Relaxed structures from a DFT study of interstitial C at the coincidence interface of tetragonal MoSi2(110) with N-terminated wurtzite AlN(000-1)

They can include metastable forms and reference structures, such as a clean host or a free molecule. Learned potentials proposed many of the starting structures, and made any amorphous part.

A periodic cell (Al36CMo27N36Si54), relaxed in r2SCAN with the first 30 atoms held:
154
Lattice="9.0347 0 0 4.4959 7.8367 0 1.1527 0.6486 26.192" pbc="T T T"
N 10.333 1.207 21.511
N 4.281 1.218 21.628
N 7.326 1.229 21.636
N 5.795 3.817 21.647
N 8.833 3.816 21.558
N 11.825 3.796 21.621
N 13.349 6.432 21.631
N 7.306 6.453 21.562
N 10.301 6.428 21.676
Al 10.304 2.911 22.219
Al 7.253 8.177 22.232
Al 4.296 2.95 22.343
Al 7.338 2.995 22.297
Al 8.756 5.531 22.294
Al 5.85 5.563 22.297
Al 11.84 5.551 22.33
Al 10.307 8.196 22.339
Al 13.354 8.193 22.272
Si 12.154 7.495 24.739
Mo 9.971 0.997 24.803
Si 7.702 2.291 24.816
Si 9.954 3.616 24.793
Mo 7.682 4.904 24.838
Si 5.426 6.222 24.814
Si 9.951 6.218 24.806
Si 7.698 7.517 24.796
Si 3.211 2.314 24.908
Si 5.39 3.575 24.898
Mo 12.213 4.898 24.947
Mo 5.437 1.001 24.951
Si 7.646 4.897 0.843
Si 12.187 7.527 0.821
Si 0.877 0.976 0.878
Si 5.405 0.979 0.883
Mo 7.666 2.293 0.887
Si 5.416 3.605 0.881
Si 9.925 3.605 0.877
Si 3.133 4.903 0.878
Mo 5.398 6.211 0.886
Mo 9.918 6.214 0.914
Si 7.66 7.518 0.881
Mo 3.145 2.29 0.954
Mo 8.793 0.324 3.149
Si 2.022 1.634 3.15
Si 6.544 1.635 3.14
Si 8.771 2.93 3.136
Si 4.279 5.561 3.132
Si 8.792 5.558 3.132
Si 6.511 6.849 3.144
Si 11.025 6.851 3.132
Mo 4.278 0.327 3.173
Si 4.266 2.933 3.156
Mo 6.529 4.245 3.155
Mo 11.044 4.243 3.162
Si 0.872 0.959 5.398
Si 5.385 0.961 5.426
Mo 3.137 2.283 5.417
Mo 7.652 2.269 5.412
Si 5.41 3.59 5.402
Si 9.912 3.587 5.372
Si 3.126 4.888 5.378
Si 7.632 4.883 5.412
Mo 5.388 6.201 5.41
Mo 9.905 6.19 5.414
Si 7.658 7.51 5.423
Si 12.168 7.508 5.4
Si 2.026 1.611 7.648
Si 8.753 2.913 7.634
Mo 11.024 4.229 7.63
Si 4.275 5.534 7.637
Mo 4.268 0.308 7.692
Mo 8.785 0.307 7.671
Si 6.527 1.619 7.71
Si 4.273 2.896 7.673
Mo 6.511 4.229 7.658
Si 8.757 5.568 7.665
Si 6.498 6.838 7.701
Si 11.01 6.848 7.658
Si 9.829 3.704 9.744
Si 3.145 4.716 9.736
Si 0.914 0.933 9.875
Mo 3.141 2.206 9.902
Mo 7.699 2.327 9.896
Si 7.623 4.925 9.887
Mo 5.291 6.131 9.884
Mo 9.861 6.227 9.932
Si 12.106 7.529 9.889
Si 5.435 3.518 10.053
Si 7.642 7.411 10.131
Si 5.372 1.014 10.164
C 5.034 4.595 11.607
Mo 10.334 2.787 11.931
Mo 11.964 5.742 11.895
Mo 8.808 0.37 12.063
Si 2.356 0.463 12.229
Si 3.806 3.298 12.178
Si 9.476 5.181 12.247
Si 10.769 8.015 12.237
Si 7.857 2.713 12.303
Si 5.494 6.099 12.439
N 4.31 2.999 13.905
N 2.852 0.381 13.973
N 5.824 0.359 13.986
N 7.332 3.006 13.981
N 8.897 5.573 13.952
N 10.368 2.965 14.14
N 11.901 5.588 14.131
N 5.862 5.686 14.106
N 8.842 0.386 14.218
Al 4.339 1.272 14.594
Al 5.815 3.889 14.568
Al 7.421 6.481 14.649
Al 1.323 1.247 14.717
Al 7.332 1.25 14.69
Al 8.874 3.841 14.685
Al 2.809 3.865 14.693
Al 10.394 6.449 14.673
Al 4.296 6.497 14.783
N 4.338 1.249 16.488
N 5.823 3.854 16.475
N 7.359 6.464 16.524
N 1.331 1.226 16.591
N 7.316 1.251 16.565
N 2.831 3.851 16.576
N 8.827 3.856 16.556
N 4.32 6.459 16.634
N 10.343 6.469 16.557
Al 4.334 2.98 17.188
Al 7.313 2.989 17.195
Al 10.353 2.978 17.185
Al 5.84 5.584 17.188
Al 8.848 5.593 17.209
Al 11.843 5.586 17.238
Al 7.343 8.204 17.182
Al 10.319 8.205 17.214
Al 13.332 8.211 17.209
N 7.329 8.189 19.049
N 4.322 2.964 19.073
N 7.311 2.97 19.075
N 10.34 2.973 19.054
N 5.82 5.567 19.073
N 8.834 5.583 19.077
N 11.828 5.579 19.12
N 10.316 8.188 19.101
N 13.316 8.19 19.082
Al 1.31 1.223 19.654
Al 4.315 1.228 19.744
Al 7.327 1.231 19.749
Al 2.807 3.828 19.734
Al 5.813 3.835 19.75
Al 8.832 3.835 19.696
Al 4.312 6.449 19.741
Al 7.322 6.452 19.701
Al 10.323 6.448 19.782

A periodic cell (Al36CMo27N36Si54), relaxed in r2SCAN with the first 30 atoms held:
154
Lattice="9.0347 0 0 4.4959 7.8367 0 1.1527 0.6486 26.192" pbc="T T T"
N 10.333 1.207 21.511
N 4.281 1.218 21.628
N 7.326 1.229 21.636
N 5.795 3.817 21.647
N 8.833 3.816 21.558
N 11.825 3.796 21.621
N 13.349 6.432 21.631
N 7.306 6.453 21.562
N 10.301 6.428 21.676
Al 10.304 2.911 22.219
Al 7.253 8.177 22.232
Al 4.296 2.95 22.343
Al 7.338 2.995 22.297
Al 8.756 5.531 22.294
Al 5.85 5.563 22.297
Al 11.84 5.551 22.33
Al 10.307 8.196 22.339
Al 13.354 8.193 22.272
Si 12.154 7.495 24.739
Mo 9.971 0.997 24.803
Si 7.702 2.291 24.816
Si 9.954 3.616 24.793
Mo 7.682 4.904 24.838
Si 5.426 6.222 24.814
Si 9.951 6.218 24.806
Si 7.698 7.517 24.796
Si 3.211 2.314 24.908
Si 5.39 3.575 24.898
Mo 12.213 4.898 24.947
Mo 5.437 1.001 24.951
Si 7.659 4.913 0.843
Si 12.2 7.543 0.821
Si 0.89 0.993 0.878
Si 5.418 0.996 0.881
Mo 7.679 2.309 0.886
Si 5.428 3.621 0.88
Si 9.937 3.621 0.878
Si 3.146 4.918 0.876
Mo 5.412 6.228 0.886
Mo 9.933 6.23 0.913
Si 7.673 7.533 0.883
Mo 3.159 2.306 0.954
Mo 8.819 0.356 3.148
Si 6.57 1.667 3.139
Si 8.797 2.961 3.135
Si 4.306 5.593 3.131
Si 8.818 5.589 3.131
Si 6.536 6.881 3.142
Si 11.052 6.883 3.126
Mo 4.305 0.357 3.173
Si 2.048 1.665 3.153
Si 4.292 2.965 3.155
Mo 6.554 4.277 3.154
Mo 11.07 4.275 3.161
Si 0.908 1.009 5.4
Si 5.422 1.007 5.418
Mo 3.174 2.329 5.418
Mo 7.691 2.317 5.41
Si 5.45 3.637 5.414
Si 9.952 3.631 5.376
Si 3.166 4.933 5.369
Si 7.671 4.93 5.398
Mo 5.426 6.25 5.41
Mo 9.943 6.234 5.411
Si 7.696 7.556 5.426
Si 12.204 7.557 5.395
Si 8.803 2.982 7.636
Mo 11.093 4.285 7.628
Si 4.327 5.604 7.632
Si 11.052 6.907 7.644
Mo 4.311 0.373 7.688
Mo 8.831 0.376 7.671
Si 2.069 1.668 7.657
Si 6.579 1.68 7.705
Si 4.326 2.947 7.668
Mo 6.57 4.287 7.659
Si 8.808 5.62 7.665
Si 6.553 6.897 7.703
Si 9.931 3.803 9.73
Si 3.248 4.815 9.736
Si 0.967 0.989 9.886
Mo 3.22 2.282 9.942
Mo 7.787 2.387 9.895
Si 5.462 3.592 9.897
Mo 5.388 6.192 9.888
Mo 9.945 6.304 9.884
Si 12.159 7.59 9.872
Si 7.657 5.001 10.054
Si 7.719 7.5 10.116
Si 5.443 1.101 10.177
C 8.072 3.927 11.611
Mo 10.178 2.78 11.88
Mo 11.778 5.735 11.926
Mo 8.814 0.305 12.057
Si 2.315 0.48 12.196
Si 3.678 3.369 12.209
Si 9.304 5.216 12.203
Si 5.227 5.74 12.277
Si 10.743 8.041 12.261
Si 7.633 2.425 12.456
N 4.211 2.947 13.919
N 8.791 5.506 13.934
N 7.272 8.154 13.945
N 5.763 5.502 13.961
N 10.253 8.13 14.006
N 7.242 2.83 14.125
N 10.253 2.924 14.116
N 11.772 5.544 14.138
N 13.293 8.123 14.216
Al 4.261 1.207 14.586
Al 5.734 3.766 14.623
Al 7.283 6.394 14.564
Al 1.252 1.197 14.694
Al 2.7 3.814 14.69
Al 8.767 3.777 14.703
Al 4.237 6.386 14.722
Al 10.273 6.389 14.688
Al 7.278 1.097 14.792
N 4.285 1.196 16.485
N 5.763 3.793 16.507
N 7.275 6.403 16.466
N 1.274 1.181 16.576
N 7.269 1.168 16.632
N 2.765 3.8 16.57
N 8.763 3.806 16.568
N 4.269 6.389 16.596
N 10.268 6.418 16.566
Al 4.265 2.926 17.194
Al 7.26 2.926 17.212
Al 10.292 2.93 17.187
Al 5.779 5.529 17.189
Al 8.769 5.547 17.199
Al 11.785 5.539 17.225
Al 7.283 8.146 17.155
Al 10.253 8.147 17.24
Al 13.299 8.135 17.215
N 7.297 8.156 19.03
N 4.286 2.933 19.076
N 7.28 2.938 19.087
N 10.307 2.943 19.055
N 5.788 5.538 19.072
N 8.794 5.555 19.07
N 11.796 5.551 19.112
N 10.28 8.157 19.118
N 13.294 8.152 19.086
Al 1.284 1.193 19.653
Al 4.28 1.2 19.745
Al 2.776 3.802 19.734
Al 8.801 3.809 19.696
Al 4.283 6.417 19.745
Al 7.29 6.427 19.701
Al 7.302 1.198 19.751
Al 5.782 3.806 19.751
Al 10.29 6.417 19.781

A periodic cell (Al36CMo27N36Si54), relaxed in r2SCAN with the first 30 atoms held:
154
Lattice="9.0347 0 0 4.4959 7.8367 0 1.1527 0.6486 26.192" pbc="T T T"
N 10.333 1.207 21.511
N 4.281 1.218 21.628
N 7.326 1.229 21.636
N 5.795 3.817 21.647
N 8.833 3.816 21.558
N 11.825 3.796 21.621
N 13.349 6.432 21.631
N 7.306 6.453 21.562
N 10.301 6.428 21.676
Al 10.304 2.911 22.219
Al 7.253 8.177 22.232
Al 4.296 2.95 22.343
Al 7.338 2.995 22.297
Al 8.756 5.531 22.294
Al 5.85 5.563 22.297
Al 11.84 5.551 22.33
Al 10.307 8.196 22.339
Al 13.354 8.193 22.272
Si 12.154 7.495 24.739
Mo 9.971 0.997 24.803
Si 7.702 2.291 24.816
Si 9.954 3.616 24.793
Mo 7.682 4.904 24.838
Si 5.426 6.222 24.814
Si 9.951 6.218 24.806
Si 7.698 7.517 24.796
Si 3.211 2.314 24.908
Si 5.39 3.575 24.898
Mo 12.213 4.898 24.947
Mo 5.437 1.001 24.951
Si 7.652 4.905 0.836
Si 12.193 7.536 0.815
Si 0.882 0.985 0.871
Si 5.412 0.988 0.874
Mo 7.673 2.302 0.883
Si 5.422 3.614 0.874
Si 9.931 3.614 0.871
Si 3.138 4.911 0.871
Mo 5.404 6.219 0.882
Mo 9.925 6.222 0.911
Si 7.666 7.525 0.874
Mo 3.151 2.299 0.951
Mo 8.805 0.34 3.143
Si 2.034 1.652 3.141
Si 6.561 1.655 3.123
Si 8.786 2.948 3.123
Si 4.277 2.951 3.144
Mo 6.541 4.262 3.148
Si 4.288 5.576 3.119
Si 8.805 5.573 3.12
Si 6.518 6.863 3.127
Si 11.038 6.867 3.119
Mo 4.29 0.343 3.16
Mo 11.056 4.26 3.159
Si 0.886 0.987 5.388
Si 5.408 0.989 5.374
Mo 3.156 2.306 5.412
Mo 7.679 2.294 5.398
Si 5.428 3.618 5.392
Si 9.936 3.613 5.373
Si 3.139 4.909 5.372
Si 7.652 4.904 5.391
Mo 5.397 6.227 5.397
Mo 9.92 6.215 5.407
Si 7.67 7.531 5.375
Si 12.187 7.533 5.386
Mo 4.292 0.342 7.641
Si 2.037 1.657 7.643
Si 6.577 1.667 7.614
Si 8.782 2.952 7.647
Mo 6.54 4.261 7.642
Mo 11.056 4.26 7.645
Si 4.295 5.567 7.645
Si 6.501 6.856 7.609
Si 11.039 6.864 7.639
Mo 8.807 0.343 7.694
Si 4.295 2.946 7.662
Si 8.786 5.575 7.661
Si 5.446 1.06 9.79
Si 9.87 3.733 9.779
Si 3.201 4.792 9.776
Si 7.633 7.459 9.78
Si 0.974 0.985 9.927
Mo 3.278 2.234 9.889
Mo 7.683 2.335 9.895
Mo 5.393 6.186 9.887
Mo 9.796 6.285 9.898
Si 12.1 7.536 9.919
Si 5.464 3.592 10.014
Si 7.612 4.928 9.995
C 4.318 0.337 11.343
Mo 10.29 2.752 11.956
Mo 11.843 5.776 11.964
Mo 8.81 0.332 12.056
Si 3.713 3.393 12.221
Si 2.577 0.641 12.305
Si 7.787 2.595 12.326
Si 9.428 5.133 12.253
Si 5.319 5.887 12.303
Si 10.535 7.889 12.336
N 4.272 2.972 13.93
N 2.823 0.348 14.042
N 7.294 2.935 14.002
N 8.832 5.533 13.951
N 5.814 5.565 13.977
N 10.277 8.167 14.075
N 10.329 2.926 14.168
N 11.821 5.567 14.171
N 13.326 8.169 14.208
Al 5.785 3.819 14.601
Al 7.339 6.42 14.608
Al 1.286 1.209 14.743
Al 7.319 1.185 14.717
Al 4.304 1.252 14.664
Al 2.765 3.837 14.719
Al 8.828 3.799 14.686
Al 4.274 6.435 14.735
Al 10.319 6.409 14.718
N 4.312 1.228 16.536
N 5.799 3.82 16.492
N 7.312 6.425 16.496
N 1.303 1.199 16.609
N 7.298 1.214 16.584
N 2.804 3.825 16.593
N 8.798 3.828 16.559
N 4.301 6.42 16.605
N 10.302 6.441 16.588
Al 4.305 2.959 17.215
Al 7.293 2.955 17.207
Al 10.324 2.954 17.194
Al 5.809 5.553 17.195
Al 8.804 5.564 17.212
Al 11.819 5.564 17.238
Al 7.312 8.166 17.184
Al 10.296 8.179 17.237
Al 13.312 8.168 17.214
N 7.313 8.168 19.049
N 4.307 2.951 19.088
N 7.297 2.953 19.082
N 10.324 2.958 19.06
N 5.803 5.551 19.075
N 8.813 5.567 19.078
N 11.814 5.565 19.12
N 10.303 8.173 19.116
N 13.303 8.168 19.084
Al 1.296 1.206 19.655
Al 4.299 1.213 19.748
Al 2.792 3.816 19.739
Al 8.817 3.821 19.7
Al 4.298 6.432 19.747
Al 7.306 6.437 19.706
Al 7.317 1.214 19.755
Al 5.801 3.82 19.757
Al 10.307 6.432 19.783

A periodic cell (Al36CMo27N36Si54), relaxed in r2SCAN with the first 30 atoms held:
154
Lattice="9.0347 0 0 4.4959 7.8367 0 1.1527 0.6486 26.192" pbc="T T T"
N 10.333 1.207 21.511
N 4.281 1.218 21.628
N 7.326 1.229 21.636
N 5.795 3.817 21.647
N 8.833 3.816 21.558
N 11.825 3.796 21.621
N 13.349 6.432 21.631
N 7.306 6.453 21.562
N 10.301 6.428 21.676
Al 10.304 2.911 22.219
Al 7.253 8.177 22.232
Al 4.296 2.95 22.343
Al 7.338 2.995 22.297
Al 8.756 5.531 22.294
Al 5.85 5.563 22.297
Al 11.84 5.551 22.33
Al 10.307 8.196 22.339
Al 13.354 8.193 22.272
Si 12.154 7.495 24.739
Mo 9.971 0.997 24.803
Si 7.702 2.291 24.816
Si 9.954 3.616 24.793
Mo 7.682 4.904 24.838
Si 5.426 6.222 24.814
Si 9.951 6.218 24.806
Si 7.698 7.517 24.796
Si 3.211 2.314 24.908
Si 5.39 3.575 24.898
Mo 12.213 4.898 24.947
Mo 5.437 1.001 24.951
Si 7.647 4.915 0.846
Si 12.188 7.545 0.824
Si 0.877 0.995 0.881
Si 5.405 0.997 0.886
Mo 7.668 2.311 0.891
Si 5.416 3.624 0.884
Si 9.927 3.624 0.882
Si 3.133 4.92 0.881
Mo 5.399 6.23 0.891
Mo 9.92 6.231 0.918
Si 7.662 7.535 0.885
Mo 3.147 2.308 0.958
Si 6.546 1.672 3.144
Si 8.774 2.967 3.142
Si 4.28 5.596 3.139
Si 8.795 5.593 3.14
Si 6.513 6.885 3.148
Si 11.027 6.886 3.136
Mo 4.281 0.361 3.181
Mo 8.795 0.36 3.159
Si 2.024 1.669 3.157
Si 4.267 2.969 3.163
Mo 6.531 4.281 3.161
Mo 11.046 4.279 3.172
Si 0.873 1.015 5.407
Si 5.389 1.013 5.426
Mo 3.139 2.337 5.429
Mo 7.652 2.33 5.423
Si 5.412 3.645 5.416
Si 9.918 3.639 5.393
Si 3.128 4.939 5.393
Si 7.638 4.937 5.411
Mo 5.393 6.249 5.418
Mo 9.907 6.239 5.428
Si 7.659 7.561 5.434
Si 12.169 7.561 5.407
Mo 4.269 0.374 7.704
Mo 8.785 0.38 7.659
Si 2.024 1.681 7.664
Si 6.537 1.678 7.708
Si 4.278 2.958 7.663
Si 8.758 2.982 7.657
Mo 6.516 4.302 7.686
Mo 11.035 4.293 7.673
Si 4.278 5.617 7.652
Si 8.761 5.626 7.681
Si 6.494 6.915 7.702
Si 11.008 6.91 7.67
Si 9.821 3.786 9.795
Si 3.211 4.841 9.772
Si 9.94 1.071 9.877
Mo 3.196 2.304 9.934
Mo 7.7 2.358 9.879
Si 5.42 3.601 9.937
Mo 5.29 6.332 9.897
Mo 9.848 6.296 9.95
Si 12.096 7.59 9.889
Si 5.388 1.063 10.148
Si 7.577 5.023 10.05
Si 7.638 7.526 10.051
C 6.703 3.932 11.432
Mo 11.9 5.783 11.95
Mo 10.246 2.794 11.963
Mo 8.805 0.342 12.053
Si 2.343 0.516 12.156
Si 3.696 3.317 12.229
Si 5.443 5.227 12.172
Si 9.449 5.155 12.244
Si 10.755 8.067 12.237
Si 7.788 2.719 12.415
N 4.273 2.931 13.935
N 5.818 5.472 13.923
N 8.864 5.516 13.943
N 7.316 8.133 13.905
N 10.306 8.157 13.992
N 7.343 2.891 14.117
N 11.847 5.547 14.133
N 10.343 2.915 14.166
N 13.351 8.121 14.167
Al 7.335 6.376 14.535
Al 4.299 1.192 14.585
Al 5.801 3.752 14.646
Al 7.346 1.136 14.731
Al 1.313 1.183 14.689
Al 2.781 3.818 14.711
Al 8.861 3.794 14.723
Al 4.317 6.38 14.685
Al 10.347 6.41 14.673
N 7.315 6.399 16.448
N 4.319 1.191 16.483
N 5.807 3.787 16.518
N 1.317 1.175 16.57
N 7.315 1.177 16.59
N 2.816 3.805 16.584
N 8.817 3.811 16.583
N 4.322 6.393 16.57
N 10.318 6.423 16.555
Al 4.308 2.92 17.201
Al 7.311 2.925 17.209
Al 10.341 2.927 17.188
Al 5.822 5.529 17.184
Al 11.833 5.548 17.217
Al 8.815 5.555 17.192
Al 7.321 8.138 17.153
Al 13.335 8.136 17.198
Al 10.301 8.154 17.221
N 7.32 8.154 19.029
N 4.311 2.931 19.08
N 7.306 2.937 19.084
N 10.333 2.941 19.056
N 5.811 5.538 19.068
N 8.819 5.559 19.067
N 11.822 5.554 19.107
N 10.307 8.16 19.105
N 13.315 8.152 19.074
Al 1.304 1.192 19.651
Al 4.303 1.197 19.743
Al 7.324 1.199 19.748
Al 2.799 3.804 19.732
Al 5.805 3.805 19.749
Al 8.825 3.811 19.693
Al 4.305 6.419 19.743
Al 7.312 6.426 19.701
Al 10.314 6.421 19.776

A periodic cell (Al36CMo27N36Si54), relaxed in r2SCAN with the first 30 atoms held:
154
Lattice="9.0347 0 0 4.4959 7.8367 0 1.1527 0.6486 26.192" pbc="T T T"
N 10.333 1.207 21.511
N 4.281 1.218 21.628
N 7.326 1.229 21.636
N 5.795 3.817 21.647
N 8.833 3.816 21.558
N 11.825 3.796 21.621
N 13.349 6.432 21.631
N 7.306 6.453 21.562
N 10.301 6.428 21.676
Al 10.304 2.911 22.219
Al 7.253 8.177 22.232
Al 4.296 2.95 22.343
Al 7.338 2.995 22.297
Al 8.756 5.531 22.294
Al 5.85 5.563 22.297
Al 11.84 5.551 22.33
Al 10.307 8.196 22.339
Al 13.354 8.193 22.272
Si 12.154 7.495 24.739
Mo 9.971 0.997 24.803
Si 7.702 2.291 24.816
Si 9.954 3.616 24.793
Mo 7.682 4.904 24.838
Si 5.426 6.222 24.814
Si 9.951 6.218 24.806
Si 7.698 7.517 24.796
Si 3.211 2.314 24.908
Si 5.39 3.575 24.898
Mo 12.213 4.898 24.947
Mo 5.437 1.001 24.951
Si 7.642 4.92 0.842
Si 12.183 7.55 0.821
Si 0.872 1 0.877
Si 5.401 1.002 0.882
Mo 7.662 2.316 0.892
Si 5.411 3.629 0.881
Si 9.921 3.629 0.878
Si 3.127 4.926 0.878
Mo 5.394 6.234 0.891
Mo 9.915 6.236 0.918
Si 7.656 7.54 0.882
Mo 3.141 2.313 0.957
Si 6.537 1.682 3.141
Si 8.763 2.976 3.138
Si 4.269 5.606 3.133
Si 8.785 5.603 3.133
Si 6.501 6.894 3.141
Si 11.017 6.896 3.13
Mo 4.271 0.372 3.18
Mo 8.785 0.37 3.156
Si 2.014 1.68 3.153
Si 4.255 2.978 3.157
Mo 6.52 4.291 3.16
Mo 11.035 4.288 3.171
Si 0.858 1.032 5.404
Si 5.371 1.029 5.423
Mo 3.123 2.349 5.429
Mo 7.638 2.34 5.422
Si 5.396 3.658 5.403
Si 9.902 3.654 5.388
Si 7.623 4.949 5.401
Si 3.11 4.952 5.388
Mo 5.378 6.267 5.414
Mo 9.891 6.257 5.425
Si 7.644 7.578 5.417
Si 12.156 7.577 5.397
Si 4.264 5.639 7.633
Mo 4.247 0.407 7.709
Mo 8.771 0.409 7.667
Si 2.002 1.709 7.671
Si 6.514 1.696 7.697
Si 4.235 2.974 7.669
Si 8.732 3.008 7.67
Mo 6.495 4.314 7.663
Mo 11.011 4.309 7.672
Si 8.749 5.655 7.664
Si 6.483 6.937 7.684
Si 10.995 6.932 7.655
Si 3.189 4.885 9.731
Si 9.781 3.826 9.832
Si 9.877 1.043 9.893
Mo 7.638 2.398 9.894
Si 5.414 3.642 9.883
Si 7.599 5.085 9.881
Mo 5.325 6.284 9.869
Mo 9.837 6.334 9.929
Si 12.095 7.582 9.882
Mo 3.095 2.371 10.021
Si 5.346 1.072 10.103
Si 7.629 7.559 10.091
C 6.086 3.493 11.705
Mo 10.1 2.721 11.93
Mo 11.996 5.787 11.929
Mo 8.772 0.311 12.06
Si 2.31 0.438 12.182
Si 4.242 3.201 12.217
Si 9.494 5.144 12.22
Si 5.53 5.337 12.183
Si 10.719 7.984 12.23
Si 7.589 2.618 12.432
N 8.898 5.498 13.935
N 7.331 8.13 13.922
N 4.318 2.909 13.986
N 5.873 5.481 13.958
N 10.314 8.119 13.998
N 10.367 2.882 14.082
N 11.882 5.505 14.103
N 7.357 2.865 14.162
N 13.352 8.104 14.192
Al 4.322 1.161 14.612
Al 7.381 6.372 14.558
Al 1.319 1.161 14.689
Al 2.803 3.785 14.682
Al 5.839 3.762 14.685
Al 8.89 3.768 14.692
Al 4.345 6.36 14.679
Al 10.384 6.372 14.669
Al 7.349 1.107 14.752
N 4.337 1.174 16.5
N 5.826 3.781 16.545
N 7.341 6.39 16.464
N 1.331 1.164 16.568
N 7.325 1.16 16.606
N 2.827 3.781 16.562
N 8.841 3.793 16.562
N 4.337 6.374 16.57
N 10.343 6.404 16.551
Al 4.322 2.908 17.204
Al 7.333 2.913 17.21
Al 10.355 2.914 17.189
Al 5.84 5.524 17.194
Al 8.839 5.536 17.19
Al 11.853 5.525 17.213
Al 7.335 8.128 17.162
Al 10.316 8.133 17.232
Al 13.348 8.12 17.198
N 7.327 8.148 19.034
N 4.318 2.924 19.082
N 7.318 2.93 19.085
N 10.342 2.934 19.055
N 5.821 5.534 19.075
N 8.83 5.549 19.065
N 11.832 5.543 19.104
N 10.315 8.15 19.112
N 13.324 8.143 19.074
Al 1.311 1.185 19.653
Al 4.311 1.191 19.746
Al 7.333 1.191 19.749
Al 2.807 3.796 19.735
Al 5.815 3.799 19.749
Al 8.834 3.804 19.695
Al 4.313 6.412 19.744
Al 7.323 6.419 19.702
Al 10.323 6.411 19.777

A periodic cell (Al36CMo27N36Si54), relaxed in r2SCAN with the first 30 atoms held:
154
Lattice="9.0347 0 0 4.4959 7.8367 0 1.1527 0.6486 26.192" pbc="T T T"
N 10.333 1.207 21.511
N 4.281 1.218 21.628
N 7.326 1.229 21.636
N 5.795 3.817 21.647
N 8.833 3.816 21.558
N 11.825 3.796 21.621
N 13.349 6.432 21.631
N 7.306 6.453 21.562
N 10.301 6.428 21.676
Al 10.304 2.911 22.219
Al 7.253 8.177 22.232
Al 4.296 2.95 22.343
Al 7.338 2.995 22.297
Al 8.756 5.531 22.294
Al 5.85 5.563 22.297
Al 11.84 5.551 22.33
Al 10.307 8.196 22.339
Al 13.354 8.193 22.272
Si 12.154 7.495 24.739
Mo 9.971 0.997 24.803
Si 7.702 2.291 24.816
Si 9.954 3.616 24.793
Mo 7.682 4.904 24.838
Si 5.426 6.222 24.814
Si 9.951 6.218 24.806
Si 7.698 7.517 24.796
Si 3.211 2.314 24.908
Si 5.39 3.575 24.898
Mo 12.213 4.898 24.947
Mo 5.437 1.001 24.951
Si 7.641 4.925 0.838
Si 12.183 7.556 0.818
Si 0.871 1.005 0.874
Si 5.401 1.008 0.878
Mo 7.662 2.321 0.89
Si 5.412 3.634 0.876
Si 9.92 3.633 0.874
Si 3.127 4.931 0.873
Mo 5.395 6.24 0.887
Mo 9.916 6.242 0.916
Si 7.657 7.546 0.878
Mo 3.141 2.318 0.955
Si 2.013 1.69 3.147
Si 6.537 1.693 3.136
Si 4.256 2.988 3.15
Si 8.761 2.984 3.133
Si 4.272 5.618 3.124
Si 8.786 5.615 3.124
Si 6.502 6.905 3.132
Si 11.015 6.907 3.125
Mo 4.271 0.383 3.176
Mo 8.785 0.379 3.152
Mo 6.52 4.302 3.155
Mo 11.035 4.299 3.166
Si 0.857 1.046 5.399
Si 5.37 1.046 5.424
Mo 3.122 2.361 5.421
Mo 7.64 2.353 5.417
Si 5.401 3.672 5.394
Si 9.897 3.668 5.372
Si 3.106 4.968 5.363
Si 7.631 4.968 5.382
Mo 5.382 6.285 5.41
Mo 9.889 6.277 5.424
Si 7.647 7.595 5.404
Si 12.155 7.597 5.387
Si 4.239 3.015 7.637
Mo 6.508 4.33 7.643
Mo 10.995 4.337 7.632
Si 4.265 5.667 7.587
Si 10.995 6.948 7.645
Mo 4.266 0.424 7.733
Mo 8.771 0.427 7.68
Si 2.003 1.723 7.67
Si 6.518 1.72 7.712
Si 8.737 3.024 7.656
Si 8.741 5.668 7.686
Si 6.491 6.958 7.681
Si 3.132 4.953 9.639
Si 9.809 3.808 9.796
Si 5.372 3.856 9.761
Si 9.906 1.073 9.899
Mo 3.091 2.424 9.914
Mo 7.639 2.435 9.941
Mo 5.318 6.266 9.855
Si 12.128 7.569 9.917
Si 5.403 0.947 10.024
Mo 9.83 6.34 9.973
Si 7.577 5.022 10.056
Si 7.62 7.551 10.138
C 5.216 2.504 10.994
Mo 10.313 2.753 11.926
Mo 11.963 5.461 11.973
Mo 13.282 8.126 12.033
Si 2.277 0.403 12.23
Si 4.032 3.25 12.278
Si 9.497 5.122 12.266
Si 5.298 5.861 12.319
Si 10.849 7.626 12.283
Si 7.899 2.563 12.37
N 4.343 2.863 13.988
N 7.343 2.878 14.018
N 5.857 5.501 13.981
N 8.888 5.467 13.961
N 10.32 8.041 13.971
N 7.323 8.101 13.953
N 10.378 2.852 14.138
N 11.886 5.443 14.2
N 13.336 8.094 14.221
Al 4.34 1.113 14.594
Al 5.84 3.76 14.631
Al 7.382 6.355 14.59
Al 1.309 1.134 14.717
Al 7.327 1.111 14.689
Al 2.819 3.727 14.735
Al 8.886 3.735 14.691
Al 10.382 6.318 14.711
Al 4.313 6.361 14.745
N 4.34 1.15 16.489
N 5.83 3.77 16.508
N 7.341 6.372 16.485
N 1.327 1.143 16.591
N 7.311 1.16 16.566
N 2.833 3.752 16.604
N 8.832 3.772 16.56
N 4.329 6.364 16.613
N 10.34 6.381 16.58
Al 4.337 2.884 17.201
Al 7.323 2.899 17.203
Al 10.35 2.893 17.199
Al 5.839 5.505 17.2
Al 8.834 5.514 17.204
Al 11.85 5.5 17.237
Al 7.337 8.113 17.17
Al 10.319 8.12 17.226
Al 13.331 8.118 17.198
N 7.328 8.14 19.041
N 4.324 2.913 19.081
N 7.314 2.921 19.079
N 10.338 2.925 19.062
N 5.82 5.522 19.079
N 8.828 5.538 19.073
N 11.83 5.531 19.12
N 10.316 8.141 19.109
N 13.316 8.14 19.075
Al 1.308 1.176 19.653
Al 4.313 1.182 19.747
Al 2.808 3.783 19.735
Al 8.831 3.793 19.698
Al 4.311 6.405 19.744
Al 7.321 6.411 19.704
Al 7.329 1.185 19.751
Al 5.814 3.79 19.753
Al 10.322 6.403 19.78
